Relaxed structures from a DFT study of V on Si's site at the Si core of the basal 90° Shockley partial in SiC (P63mc)

They can include metastable forms and reference structures, such as a clean host or a free molecule. Learned potentials proposed many of the starting structures, and made any amorphous part.

The defect in the dipole's cell (C448Si447V, net moment 1 μB), relaxed in r2SCAN:
896
Lattice="19.5527 -20.1928 -1.5565 17.7566 20.1928 1.5522 0 0 12.3107" pbc="T T T"
Si 8.975 -2.386 -0.185
C 8.89 -5.503 -0.063
C 17.579 -17.965 -0.012
Si 19.369 -17.342 -0.008
C 19.454 -15.449 -0.01
Si 15.938 -14.795 -0.01
Si 21.243 -14.824 -0.011
C 15.969 -12.905 -0.011
C 21.283 -12.921 -0.013
Si 14.205 -12.274 -0.012
Si 19.512 -12.288 -0.012
Si 24.853 -12.311 -0.02
C 14.205 -10.401 -0.013
C 19.521 -10.395 -0.011
C 24.865 -10.399 -0.014
Si 12.429 -9.789 -0.015
Si 17.742 -9.765 -0.011
Si 23.084 -9.756 -0.012
Si 28.433 -9.763 -0.016
C 12.412 -7.915 -0.019
C 17.721 -7.872 -0.011
C 23.077 -7.845 -0.01
C 28.443 -7.834 -0.009
Si 8.883 -7.352 -0.036
Si 14.172 -7.282 -0.013
Si 19.49 -7.24 -0.01
Si 24.859 -7.2 -0.009
Si 30.236 -7.21 -0.015
C 14.131 -5.405 -0.009
C 19.438 -5.35 -0.008
C 24.832 -5.288 -0.004
C 30.264 -5.295 -0.017
Si 10.645 -4.886 -0.02
Si 5.409 -4.811 -0.021
Si 15.875 -4.748 -0.007
Si 21.203 -4.706 -0.01
Si 32.085 -4.694 -0.009
Si 26.623 -4.626 0.031
C 10.653 -3.055 -0.009
C 5.491 -2.925 -0.019
C 15.775 -2.857 0
C 21.088 -2.81 -0.013
C 32.169 -2.789 -0.012
Si 13.99 -2.254 0.003
Si 3.79 -2.238 0.011
Si 19.267 -2.197 -0.007
Si 24.655 -2.113 0.01
Si 30.384 -2.116 -0.018
C 13.786 -0.366 0.027
C 19.056 -0.312 -0.004
C 36.009 -0.304 -0.005
C 26.575 -2.695 0.091
C 4.055 -0.345 0.072
Si 5.932 0.243 0.123
Si 11.992 0.229 0.071
Si 27.177 0.547 0.412
Si 9.406 0.204 1.202
C 8.072 -3.027 1.362
Si 25.076 0.544 1.419
C 8.968 2.095 1.413
C 20.232 -17.98 1.534
C 22.119 -15.466 1.53
C 16.806 -15.432 1.528
Si 23.919 -14.851 1.522
Si 18.584 -14.808 1.528
C 13.325 -12.881 1.528
C 18.623 -12.912 1.527
C 23.953 -12.939 1.521
Si 16.856 -12.281 1.527
Si 22.178 -12.295 1.525
C 11.549 -10.408 1.526
C 16.86 -10.397 1.527
C 22.191 -10.395 1.527
C 27.54 -10.41 1.522
Si 9.773 -9.805 1.522
Si 15.084 -9.776 1.527
Si 20.409 -9.762 1.528
Si 25.76 -9.756 1.525
C 9.765 -7.941 1.51
C 15.064 -7.892 1.525
C 20.392 -7.861 1.529
C 25.763 -7.834 1.529
Si 11.53 -7.324 1.525
Si 16.825 -7.256 1.528
Si 22.168 -7.225 1.529
Si 27.55 -7.192 1.535
C 6.257 -5.455 1.515
C 11.51 -5.463 1.529
C 16.774 -5.371 1.531
C 22.12 -5.33 1.53
C 27.56 -5.274 1.547
Si 8.03 -4.876 1.457
Si 13.242 -4.786 1.529
Si 18.528 -4.725 1.531
Si 23.894 -4.675 1.531
Si 29.387 -4.661 1.535
C 2.889 -2.87 1.542
C 13.168 -2.896 1.541
C 18.414 -2.832 1.533
C 23.779 -2.78 1.53
C 29.459 -2.764 1.539
Si 6.373 -2.357 1.526
Si 11.397 -2.311 1.526
Si 16.611 -2.216 1.541
Si 21.941 -2.174 1.53
Si 33.121 -2.175 1.531
C 21.695 -0.291 1.525
C 33.365 -0.282 1.507
Si 19.895 0.329 1.537
Si 35.163 0.336 1.528
Si 29.936 0.392 1.535
C 14.382 2.178 1.549
C 19.724 2.221 1.54
Si 5.181 2.797 1.544
Si 10.753 2.757 1.515
Si 16.154 2.822 1.545
Si 21.467 2.867 1.538
Si 31.857 2.894 1.547
C 5.248 4.697 1.536
C 10.688 4.659 1.53
C 16.068 4.712 1.542
C 21.395 4.751 1.543
C 31.92 4.78 1.544
Si 7.056 5.307 1.508
Si 12.469 5.315 1.539
Si 17.838 5.356 1.541
Si 23.145 5.408 1.549
Si 28.424 5.461 1.548
C 7.077 7.229 1.527
C 12.444 7.226 1.54
C 17.798 7.251 1.542
C 23.117 7.286 1.545
C 28.425 7.325 1.542
Si 10.655 7.853 1.538
Si 16.013 7.87 1.542
Si 21.341 7.889 1.543
Si 26.65 7.919 1.546
C 10.658 9.771 1.542
C 16.007 9.765 1.544
C 21.328 9.767 1.542
C 26.644 9.779 1.537
Si 14.23 10.401 1.544
Si 19.558 10.397 1.543
Si 24.867 10.385 1.539
C 14.252 12.308 1.547
C 19.572 12.288 1.544
C 24.866 12.252 1.535
Si 16.041 12.929 1.547
Si 21.347 12.9 1.542
C 16.096 14.824 1.55
C 21.39 14.782 1.543
Si 17.892 15.45 1.55
Si 27.666 -2.096 1.608
C 11.156 -0.421 1.592
C 1.345 -0.317 1.552
C 16.393 -0.331 1.558
Si 3.152 0.303 1.568
Si 14.571 0.285 1.582
C 3.353 2.194 1.552
C 30.082 2.287 1.561
C 24.903 2.396 1.552
Si 26.656 3.001 1.602
C 26.661 4.854 1.573
C 18.005 17.346 1.556
Si 16.256 17.994 1.554
C 28.17 -0.244 1.75
C 6.745 -0.522 1.759
C 8.277 -0.526 2.472
Si 8.809 -2.357 2.905
Si 8.883 -7.339 3.045
C 8.879 -5.478 3.02
Si 10.618 -4.831 3.049
Si 24.68 -2.118 3.041
C 24.391 -0.237 3
C 30.824 -0.249 3.026
Si 22.547 0.361 3.047
Si 7.941 2.719 2.972
C 7.954 4.641 3.026
C 17.576 -17.964 3.068
Si 19.366 -17.341 3.071
C 19.452 -15.448 3.068
Si 15.949 -14.781 3.068
Si 21.241 -14.822 3.067
C 15.977 -12.896 3.067
C 21.282 -12.92 3.065
Si 14.208 -12.276 3.068
Si 19.511 -12.288 3.066
Si 24.855 -12.313 3.058
C 14.207 -10.403 3.066
C 19.52 -10.395 3.067
C 24.867 -10.4 3.063
Si 12.432 -9.794 3.064
Si 17.742 -9.766 3.067
Si 23.084 -9.757 3.066
Si 28.433 -9.763 3.064
C 12.419 -7.925 3.059
C 17.72 -7.874 3.067
C 23.077 -7.846 3.067
C 28.443 -7.835 3.074
Si 14.174 -7.283 3.063
Si 19.489 -7.241 3.068
Si 24.859 -7.201 3.068
Si 30.236 -7.208 3.077
C 14.134 -5.406 3.064
C 19.436 -5.351 3.07
C 24.832 -5.29 3.068
C 30.264 -5.291 3.087
Si 5.409 -4.817 3.065
Si 15.875 -4.746 3.07
Si 21.2 -4.707 3.069
Si 32.09 -4.698 3.076
Si 26.622 -4.624 3.073
C 5.496 -2.939 3.073
C 10.576 -2.936 3.056
C 15.772 -2.853 3.077
C 21.082 -2.814 3.069
C 32.185 -2.803 3.082
C 26.57 -2.691 3.072
Si 3.785 -2.247 3.081
Si 13.981 -2.247 3.085
Si 19.265 -2.198 3.073
Si 30.415 -2.112 3.075
C 13.7 -0.366 3.139
C 3.972 -0.349 3.111
C 19.049 -0.314 3.071
C 36.004 -0.302 3.078
Si 5.766 0.241 3.147
Si 0.505 0.321 3.095
Si 17.249 0.312 3.085
Si 32.567 0.36 3.058
C 6.068 2.131 3.068
C 11.662 2.12 3.086
C 17.07 2.205 3.081
C 22.349 2.248 3.08
C 32.711 2.255 3.079
C 27.525 2.38 3.143
Si 2.487 2.831 3.094
Si 13.453 2.782 3.089
Si 18.824 2.844 3.078
Si 24.063 2.937 3.099
Si 34.485 2.871 3.078
Si 29.276 3.001 3.093
C 13.377 4.681 3.08
C 18.74 4.731 3.08
C 24.027 4.807 3.099
C 29.298 4.853 3.082
Si 9.758 5.278 3.065
Si 15.157 5.335 3.082
Si 20.499 5.375 3.081
Si 31.069 5.437 3.082
Si 25.779 5.452 3.104
C 9.758 7.207 3.075
C 15.122 7.238 3.081
C 20.462 7.264 3.081
C 25.767 7.317 3.089
Si 7.978 7.862 3.069
Si 13.333 7.859 3.081
Si 18.683 7.879 3.081
Si 23.992 7.907 3.084
Si 29.31 7.921 3.082
C 13.333 9.766 3.083
C 18.672 9.766 3.082
C 23.982 9.773 3.079
Si 11.554 10.417 3.082
Si 16.899 10.399 3.082
Si 22.211 10.393 3.08
C 11.57 12.34 3.087
C 16.919 12.297 3.085
C 22.217 12.272 3.08
Si 13.368 12.949 3.085
Si 18.7 12.919 3.084
Si 23.99 12.87 3.073
C 13.414 14.849 3.088
C 18.754 14.808 3.087
Si 20.539 15.428 3.085
Si 15.224 15.466 3.089
C 15.331 17.364 3.091
Si 18.912 17.98 3.096
Si 11.821 0.22 3.187
Si 27.876 0.568 3.442
Si 8.339 0.213 4.293
C 8.058 -3.006 4.496
Si 29.973 0.542 4.481
C 8.796 2.081 4.503
C 20.229 -17.978 4.609
Si 22.036 -17.359 4.612
C 22.118 -15.464 4.604
C 16.804 -15.434 4.607
Si 18.583 -14.809 4.608
Si 23.918 -14.85 4.597
C 13.322 -12.888 4.607
C 18.623 -12.913 4.606
C 23.953 -12.939 4.597
Si 16.856 -12.28 4.607
Si 22.178 -12.296 4.603
C 11.55 -10.409 4.603
C 16.86 -10.397 4.607
C 22.191 -10.395 4.604
C 27.539 -10.411 4.6
Si 9.773 -9.807 4.598
Si 15.084 -9.774 4.605
Si 20.409 -9.761 4.605
Si 25.76 -9.755 4.603
C 9.766 -7.943 4.583
C 15.063 -7.89 4.604
C 20.393 -7.86 4.607
C 25.761 -7.832 4.607
Si 11.529 -7.322 4.589
Si 16.824 -7.256 4.606
Si 22.17 -7.223 4.607
Si 27.545 -7.182 4.611
C 6.258 -5.461 4.597
C 11.508 -5.457 4.582
C 16.773 -5.37 4.609
C 22.126 -5.325 4.607
C 27.536 -5.249 4.622
Si 8.021 -4.867 4.556
Si 13.249 -4.798 4.603
Si 18.527 -4.726 4.609
Si 23.903 -4.67 4.605
Si 29.339 -4.606 4.611
C 2.891 -2.865 4.622
C 13.183 -2.917 4.613
C 18.413 -2.833 4.612
C 23.808 -2.766 4.597
C 29.336 -2.629 4.608
Si 11.416 -2.364 4.626
Si 6.377 -2.299 4.609
Si 16.613 -2.217 4.616
Si 21.95 -2.172 4.602
Si 33.131 -2.175 4.612
C 1.359 -0.317 4.644
C 16.407 -0.331 4.623
C 21.695 -0.292 4.582
C 33.369 -0.283 4.61
Si 14.596 0.287 4.64
Si 19.893 0.329 4.603
Si 35.163 0.337 4.619
Si 25.104 0.391 4.588
C 3.367 2.189 4.636
C 14.398 2.18 4.623
C 19.718 2.221 4.616
C 24.953 2.289 4.627
C 30.141 2.393 4.621
Si 10.683 2.684 4.599
Si 5.201 2.782 4.628
Si 16.162 2.825 4.62
Si 21.46 2.867 4.616
Si 31.892 2.938 4.619
C 10.655 4.619 4.61
C 5.255 4.687 4.616
C 16.072 4.714 4.619
C 21.391 4.752 4.62
C 26.659 4.841 4.643
C 31.94 4.81 4.619
Si 7.063 5.294 4.588
Si 12.452 5.295 4.616
Si 17.84 5.357 4.619
Si 23.138 5.42 4.626
Si 28.423 5.452 4.63
C 7.08 7.221 4.604
C 12.436 7.215 4.618
C 17.799 7.252 4.62
C 23.113 7.294 4.623
C 28.425 7.319 4.622
Si 10.653 7.853 4.614
Si 16.014 7.87 4.62
Si 21.338 7.892 4.621
Si 26.65 7.919 4.624
C 10.658 9.771 4.619
C 16.007 9.765 4.621
C 21.327 9.769 4.619
C 26.644 9.778 4.615
Si 14.23 10.403 4.621
Si 19.556 10.398 4.621
Si 24.868 10.387 4.616
C 14.252 12.31 4.624
C 19.571 12.287 4.622
C 24.867 12.257 4.611
Si 16.041 12.93 4.624
Si 21.346 12.899 4.62
C 16.097 14.824 4.627
C 21.389 14.78 4.622
Si 17.893 15.451 4.627
C 18.005 17.349 4.634
Si 16.255 17.994 4.632
Si 27.374 -2.065 4.664
C 6.594 -0.402 4.688
Si 3.179 0.298 4.669
Si 26.663 2.981 4.664
C 11.026 -0.534 4.836
C 26.867 -0.233 4.763
C 9.483 -0.554 5.513
Si 8.975 -2.386 5.97
C 17.575 -17.965 6.145
Si 19.367 -17.342 6.149
C 19.453 -15.449 6.146
Si 15.938 -14.794 6.145
Si 21.242 -14.824 6.145
C 15.97 -12.904 6.144
C 21.283 -12.921 6.143
Si 14.206 -12.274 6.144
Si 19.511 -12.288 6.144
Si 24.853 -12.311 6.136
C 14.205 -10.401 6.143
C 19.521 -10.396 6.144
C 24.865 -10.399 6.141
Si 12.429 -9.79 6.141
Si 17.742 -9.765 6.145
Si 23.083 -9.757 6.143
Si 28.433 -9.763 6.139
C 12.412 -7.915 6.136
C 17.721 -7.872 6.145
C 23.075 -7.846 6.145
C 28.443 -7.833 6.146
Si 8.883 -7.352 6.12
Si 14.172 -7.282 6.143
Si 19.49 -7.241 6.146
Si 24.857 -7.201 6.146
Si 30.236 -7.208 6.139
C 8.89 -5.503 6.092
C 14.131 -5.405 6.146
C 19.437 -5.35 6.147
C 30.262 -5.291 6.135
Si 10.645 -4.886 6.136
Si 5.409 -4.811 6.134
Si 15.875 -4.748 6.148
Si 21.202 -4.706 6.146
Si 32.083 -4.69 6.145
C 10.653 -3.055 6.146
C 5.491 -2.925 6.137
C 21.088 -2.81 6.144
C 32.165 -2.786 6.14
Si 19.267 -2.197 6.15
Si 30.379 -2.106 6.13
C 24.244 -0.259 6.108
C 30.667 -0.216 6.077
Si 22.494 0.353 6.132
Si 32.505 0.372 6.125
C 11.689 2.121 6.142
Si 7.952 2.723 6.091
C 7.957 4.645 6.126
Si 9.759 5.282 6.144
Si 7.978 7.862 6.146
C 24.828 -5.29 6.151
Si 26.616 -4.627 6.179
C 15.775 -2.857 6.155
C 26.555 -2.7 6.229
Si 13.99 -2.254 6.158
Si 3.79 -2.238 6.167
Si 24.642 -2.118 6.164
C 13.786 -0.366 6.182
C 4.055 -0.345 6.228
C 19.057 -0.312 6.153
C 36.007 -0.303 6.156
Si 11.992 0.229 6.226
Si 0.497 0.323 6.171
Si 17.242 0.311 6.166
C 6.099 2.14 6.184
C 17.068 2.204 6.162
C 22.344 2.248 6.15
C 32.7 2.258 6.156
C 27.508 2.363 6.21
Si 13.466 2.794 6.153
Si 18.824 2.841 6.158
Si 24.063 2.937 6.15
Si 34.481 2.869 6.16
Si 29.265 2.954 6.171
C 13.382 4.688 6.155
C 18.74 4.729 6.159
C 24.026 4.806 6.156
C 29.291 4.824 6.167
Si 15.16 5.338 6.156
Si 20.5 5.374 6.16
Si 31.062 5.427 6.16
Si 25.779 5.451 6.174
C 9.759 7.21 6.152
C 15.124 7.24 6.158
C 20.462 7.263 6.16
C 25.767 7.317 6.163
Si 13.334 7.859 6.156
Si 18.683 7.879 6.16
Si 23.992 7.907 6.161
Si 29.31 7.921 6.16
C 13.334 9.764 6.158
C 18.672 9.766 6.16
C 23.983 9.773 6.156
Si 11.556 10.412 6.159
Si 16.898 10.399 6.161
Si 22.211 10.392 6.158
C 11.576 12.33 6.164
C 16.919 12.298 6.163
C 22.217 12.271 6.158
Si 13.37 12.947 6.165
Si 18.7 12.919 6.162
Si 23.991 12.867 6.153
C 13.419 14.846 6.169
C 18.754 14.81 6.165
Si 20.54 15.431 6.164
Si 15.226 15.465 6.167
C 15.337 17.363 6.171
Si 18.913 17.98 6.176
Si 5.932 0.243 6.278
Si 27.176 0.543 6.465
Si 9.406 0.204 7.357
C 8.072 -3.027 7.518
Si 8.03 -4.876 7.612
Si 25.09 0.539 7.569
C 8.968 2.095 7.568
C 20.23 -17.98 7.69
C 22.119 -15.466 7.685
C 16.803 -15.433 7.684
Si 23.919 -14.851 7.677
Si 18.582 -14.809 7.684
C 13.327 -12.882 7.683
C 18.622 -12.913 7.683
C 23.953 -12.939 7.677
Si 16.855 -12.282 7.683
Si 22.178 -12.296 7.681
C 11.549 -10.41 7.681
C 16.86 -10.398 7.682
C 22.191 -10.395 7.682
C 27.54 -10.41 7.678
Si 9.773 -9.806 7.678
Si 15.084 -9.776 7.682
Si 20.408 -9.762 7.683
Si 25.76 -9.756 7.68
C 9.765 -7.942 7.666
C 15.064 -7.893 7.681
C 20.392 -7.861 7.685
C 25.762 -7.833 7.684
Si 11.53 -7.324 7.681
Si 16.825 -7.256 7.684
Si 22.168 -7.225 7.684
Si 27.549 -7.19 7.689
C 6.257 -5.455 7.671
C 11.51 -5.463 7.684
C 16.774 -5.371 7.687
C 22.121 -5.33 7.686
C 27.557 -5.269 7.699
Si 13.242 -4.787 7.684
Si 18.528 -4.726 7.687
Si 23.894 -4.676 7.688
Si 29.388 -4.663 7.69
C 2.889 -2.87 7.697
C 13.168 -2.896 7.696
C 18.414 -2.832 7.689
C 23.78 -2.78 7.691
C 29.459 -2.769 7.69
Si 6.373 -2.358 7.682
Si 11.397 -2.311 7.681
Si 16.611 -2.216 7.696
Si 21.941 -2.174 7.688
Si 33.114 -2.173 7.686
Si 27.659 -2.112 7.717
C 11.156 -0.421 7.747
C 1.344 -0.317 7.709
C 16.393 -0.331 7.713
C 21.696 -0.292 7.687
C 28.186 -0.298 7.71
C 33.346 -0.279 7.669
Si 3.152 0.303 7.724
Si 14.571 0.285 7.738
Si 19.895 0.329 7.695
Si 35.154 0.337 7.687
Si 29.932 0.406 7.662
C 3.352 2.194 7.707
C 14.382 2.178 7.705
C 19.725 2.221 7.696
C 30.082 2.293 7.705
C 24.91 2.388 7.7
Si 5.181 2.797 7.7
Si 10.753 2.757 7.67
Si 16.154 2.822 7.7
Si 21.469 2.867 7.694
Si 31.856 2.897 7.698
Si 26.658 3.006 7.743
C 5.248 4.697 7.691
C 10.688 4.659 7.686
C 16.068 4.712 7.697
C 21.396 4.751 7.699
C 31.921 4.782 7.698
C 26.661 4.86 7.717
Si 7.056 5.307 7.664
Si 12.469 5.315 7.694
Si 17.838 5.356 7.697
Si 23.146 5.407 7.704
Si 28.427 5.458 7.705
C 7.077 7.229 7.682
C 12.444 7.226 7.696
C 17.798 7.251 7.698
C 23.118 7.285 7.701
C 28.426 7.324 7.698
Si 10.655 7.853 7.693
Si 16.013 7.87 7.698
Si 21.341 7.889 7.699
Si 26.651 7.917 7.702
C 10.658 9.771 7.697
C 16.007 9.765 7.699
C 21.328 9.767 7.697
C 26.644 9.778 7.693
Si 14.23 10.401 7.699
Si 19.558 10.397 7.698
Si 24.868 10.385 7.694
C 14.252 12.308 7.703
C 19.572 12.288 7.7
C 24.866 12.252 7.69
Si 16.041 12.93 7.703
Si 21.347 12.9 7.697
C 16.096 14.824 7.706
C 21.39 14.782 7.699
Si 17.892 15.45 7.706
C 18.005 17.347 7.712
Si 16.256 17.995 7.71
C 6.745 -0.522 7.914
C 8.278 -0.526 8.627
Si 8.809 -2.357 9.061
Si 7.941 2.719 9.127
C 17.571 -17.965 9.223
Si 19.364 -17.341 9.226
C 19.45 -15.448 9.223
Si 15.945 -14.785 9.224
Si 21.24 -14.823 9.222
C 15.975 -12.899 9.223
C 21.281 -12.921 9.22
Si 14.208 -12.277 9.223
Si 19.51 -12.288 9.222
Si 24.855 -12.312 9.213
C 14.207 -10.404 9.222
C 19.52 -10.396 9.222
C 24.867 -10.4 9.219
Si 12.432 -9.794 9.219
Si 17.741 -9.767 9.222
Si 23.085 -9.756 9.221
Si 28.433 -9.762 9.219
C 12.419 -7.926 9.214
C 17.72 -7.874 9.223
C 23.078 -7.844 9.223
C 28.443 -7.833 9.228
Si 8.883 -7.339 9.2
Si 14.174 -7.283 9.218
Si 19.49 -7.241 9.224
Si 24.86 -7.199 9.223
Si 30.236 -7.211 9.231
C 8.879 -5.479 9.175
C 14.134 -5.406 9.219
C 19.436 -5.352 9.226
C 24.835 -5.287 9.224
C 30.265 -5.296 9.241
Si 5.41 -4.817 9.22
Si 10.618 -4.831 9.204
Si 15.875 -4.746 9.226
Si 21.201 -4.707 9.225
Si 32.087 -4.697 9.231
Si 26.627 -4.62 9.229
C 5.496 -2.94 9.228
C 10.576 -2.936 9.211
C 15.771 -2.853 9.233
C 21.083 -2.815 9.226
C 32.177 -2.799 9.236
C 26.585 -2.676 9.228
Si 3.785 -2.247 9.236
Si 13.98 -2.248 9.24
Si 19.265 -2.199 9.229
Si 24.689 -2.117 9.201
Si 30.403 -2.117 9.232
C 19.049 -0.315 9.228
C 35.999 -0.302 9.234
C 24.415 -0.234 9.164
C 30.767 -0.242 9.189
Si 17.248 0.311 9.241
Si 22.556 0.362 9.206
Si 32.537 0.366 9.22
C 6.068 2.131 9.223
C 11.662 2.12 9.241
C 17.071 2.205 9.237
C 22.355 2.248 9.234
C 32.7 2.256 9.236
Si 2.486 2.83 9.249
Si 13.453 2.782 9.244
Si 18.825 2.844 9.233
Si 34.478 2.87 9.235
Si 29.266 2.982 9.249
C 7.954 4.641 9.181
C 13.377 4.681 9.235
C 18.741 4.731 9.235
C 29.305 4.847 9.238
Si 9.758 5.278 9.22
Si 15.157 5.335 9.237
Si 20.5 5.375 9.236
Si 31.068 5.435 9.238
C 9.758 7.207 9.23
C 15.122 7.238 9.237
C 20.463 7.264 9.237
C 25.769 7.313 9.245
Si 7.978 7.862 9.225
Si 13.333 7.86 9.237
Si 18.683 7.879 9.236
Si 23.994 7.905 9.239
Si 29.311 7.919 9.237
C 13.332 9.766 9.238
C 18.672 9.766 9.237
C 23.983 9.772 9.234
Si 11.554 10.417 9.236
Si 16.899 10.399 9.238
Si 22.211 10.392 9.236
C 11.569 12.341 9.24
C 16.919 12.298 9.24
C 22.217 12.272 9.235
Si 18.7 12.919 9.24
Si 23.991 12.869 9.229
Si 13.367 12.95 9.24
C 18.754 14.808 9.243
C 13.412 14.851 9.242
Si 20.539 15.428 9.24
Si 15.222 15.468 9.244
C 15.326 17.367 9.246
C 13.7 -0.366 9.295
C 3.973 -0.349 9.266
Si 5.766 0.241 9.302
Si 11.821 0.22 9.342
Si 0.502 0.321 9.251
C 27.523 2.42 9.274
Si 24.071 2.933 9.252
C 24.031 4.804 9.253
Si 25.784 5.446 9.259
Si 18.911 17.98 9.251
V 27.778 0.461 9.487
Si 8.34 0.214 10.449
C 9.766 -7.944 10.739
Si 11.529 -7.322 10.744
C 11.508 -5.457 10.737
Si 8.021 -4.867 10.711
C 8.058 -3.006 10.651
C 21.698 -0.292 10.736
Si 29.912 0.517 10.686
C 8.796 2.081 10.658
Si 7.063 5.294 10.743
C 20.229 -17.978 10.763
Si 22.036 -17.359 10.767
C 22.118 -15.464 10.759
C 16.802 -15.435 10.763
Si 18.582 -14.81 10.763
Si 23.918 -14.85 10.752
C 13.322 -12.889 10.763
C 18.622 -12.913 10.762
C 23.953 -12.938 10.752
Si 16.855 -12.282 10.762
Si 22.178 -12.295 10.758
C 11.55 -10.409 10.758
C 16.86 -10.398 10.762
C 22.191 -10.394 10.76
C 27.539 -10.411 10.755
Si 9.773 -9.807 10.753
Si 15.084 -9.774 10.76
Si 20.409 -9.761 10.761
Si 25.761 -9.755 10.758
C 15.063 -7.89 10.759
C 20.394 -7.859 10.762
C 25.762 -7.831 10.763
Si 16.824 -7.256 10.761
Si 22.171 -7.222 10.762
Si 27.545 -7.182 10.767
C 6.258 -5.461 10.752
C 16.773 -5.37 10.764
C 22.128 -5.324 10.763
C 27.538 -5.247 10.779
Si 13.249 -4.798 10.758
Si 18.527 -4.726 10.765
Si 23.907 -4.668 10.762
Si 29.345 -4.616 10.768
C 2.891 -2.865 10.777
C 13.183 -2.917 10.768
C 18.412 -2.833 10.767
C 23.815 -2.764 10.754
C 29.348 -2.651 10.77
Si 11.416 -2.364 10.781
Si 6.377 -2.298 10.764
Si 16.612 -2.217 10.772
Si 21.954 -2.172 10.758
Si 33.126 -2.175 10.767
Si 27.412 -2.079 10.833
C 6.594 -0.402 10.844
C 1.359 -0.317 10.798
C 16.406 -0.331 10.778
C 33.352 -0.282 10.764
Si 3.179 0.298 10.823
Si 14.596 0.287 10.795
Si 19.894 0.329 10.757
Si 35.154 0.337 10.774
Si 25.138 0.408 10.752
C 3.367 2.189 10.791
C 14.398 2.18 10.778
C 19.721 2.221 10.771
C 24.953 2.295 10.787
C 30.123 2.375 10.788
Si 10.683 2.684 10.754
Si 5.201 2.782 10.783
Si 16.162 2.825 10.775
Si 21.463 2.867 10.771
Si 31.878 2.928 10.779
Si 26.671 2.965 10.82
C 10.655 4.619 10.765
C 5.255 4.687 10.771
C 16.072 4.714 10.774
C 21.393 4.753 10.774
C 26.663 4.833 10.802
C 31.935 4.803 10.776
Si 12.452 5.295 10.771
Si 17.84 5.357 10.774
Si 23.14 5.419 10.78
Si 28.427 5.445 10.784
C 7.08 7.221 10.759
C 12.436 7.215 10.773
C 17.799 7.252 10.775
C 23.114 7.293 10.778
C 28.426 7.315 10.778
Si 10.652 7.853 10.77
Si 16.014 7.87 10.775
Si 21.339 7.892 10.776
Si 26.652 7.915 10.78
C 10.658 9.771 10.774
C 16.007 9.765 10.776
C 21.327 9.768 10.775
C 26.644 9.776 10.77
Si 14.23 10.404 10.776
Si 19.557 10.397 10.776
Si 24.869 10.386 10.771
C 14.252 12.311 10.779
C 19.571 12.287 10.778
C 24.867 12.256 10.767
Si 16.041 12.931 10.779
Si 21.347 12.899 10.775
C 16.096 14.825 10.781
C 21.389 14.78 10.777
Si 17.892 15.452 10.782
C 18.003 17.35 10.789
Si 16.252 17.995 10.787
C 11.025 -0.534 10.991
C 26.923 -0.249 11.045
C 9.483 -0.554 11.668
Si 7.953 2.723 12.246
C 24.254 -0.253 12.258
C 30.658 -0.227 12.256
Si 0.498 0.323 12.323
Si 17.242 0.311 12.32
Si 22.5 0.355 12.282
Si 32.499 0.368 12.288
C 6.099 2.14 12.339
C 11.689 2.121 12.297
C 17.068 2.204 12.317
C 22.345 2.248 12.306
C 32.696 2.253 12.314
Si 13.465 2.794 12.308
Si 18.825 2.842 12.313
Si 24.063 2.941 12.309
Si 29.26 2.949 12.337
Si 34.478 2.867 12.316
C 7.957 4.645 12.281
C 13.382 4.688 12.31
C 18.74 4.729 12.313
C 24.026 4.808 12.312
C 29.291 4.821 12.326
Si 9.759 5.282 12.3
Si 15.16 5.338 12.311
Si 20.5 5.374 12.314
Si 25.782 5.445 12.332
Si 31.061 5.424 12.317
C 9.759 7.21 12.307
C 15.124 7.24 12.313
C 20.463 7.263 12.315
C 25.769 7.312 12.321
Si 7.978 7.862 12.302
Si 13.334 7.858 12.311
Si 18.683 7.879 12.315
Si 23.994 7.905 12.316
Si 29.31 7.92 12.314
C 13.334 9.764 12.313
C 18.672 9.766 12.315
C 23.983 9.772 12.311
Si 11.556 10.412 12.314
Si 16.898 10.399 12.316
Si 22.211 10.391 12.313
C 11.576 12.329 12.319
C 16.919 12.298 12.318
C 22.217 12.271 12.313
Si 13.37 12.947 12.319
Si 18.7 12.919 12.317
Si 23.991 12.867 12.308
C 13.418 14.847 12.323
C 18.754 14.81 12.32
Si 20.54 15.431 12.319
Si 15.225 15.466 12.322
C 15.334 17.364 12.326
Si 18.913 17.98 12.331
C 27.506 2.362 12.389
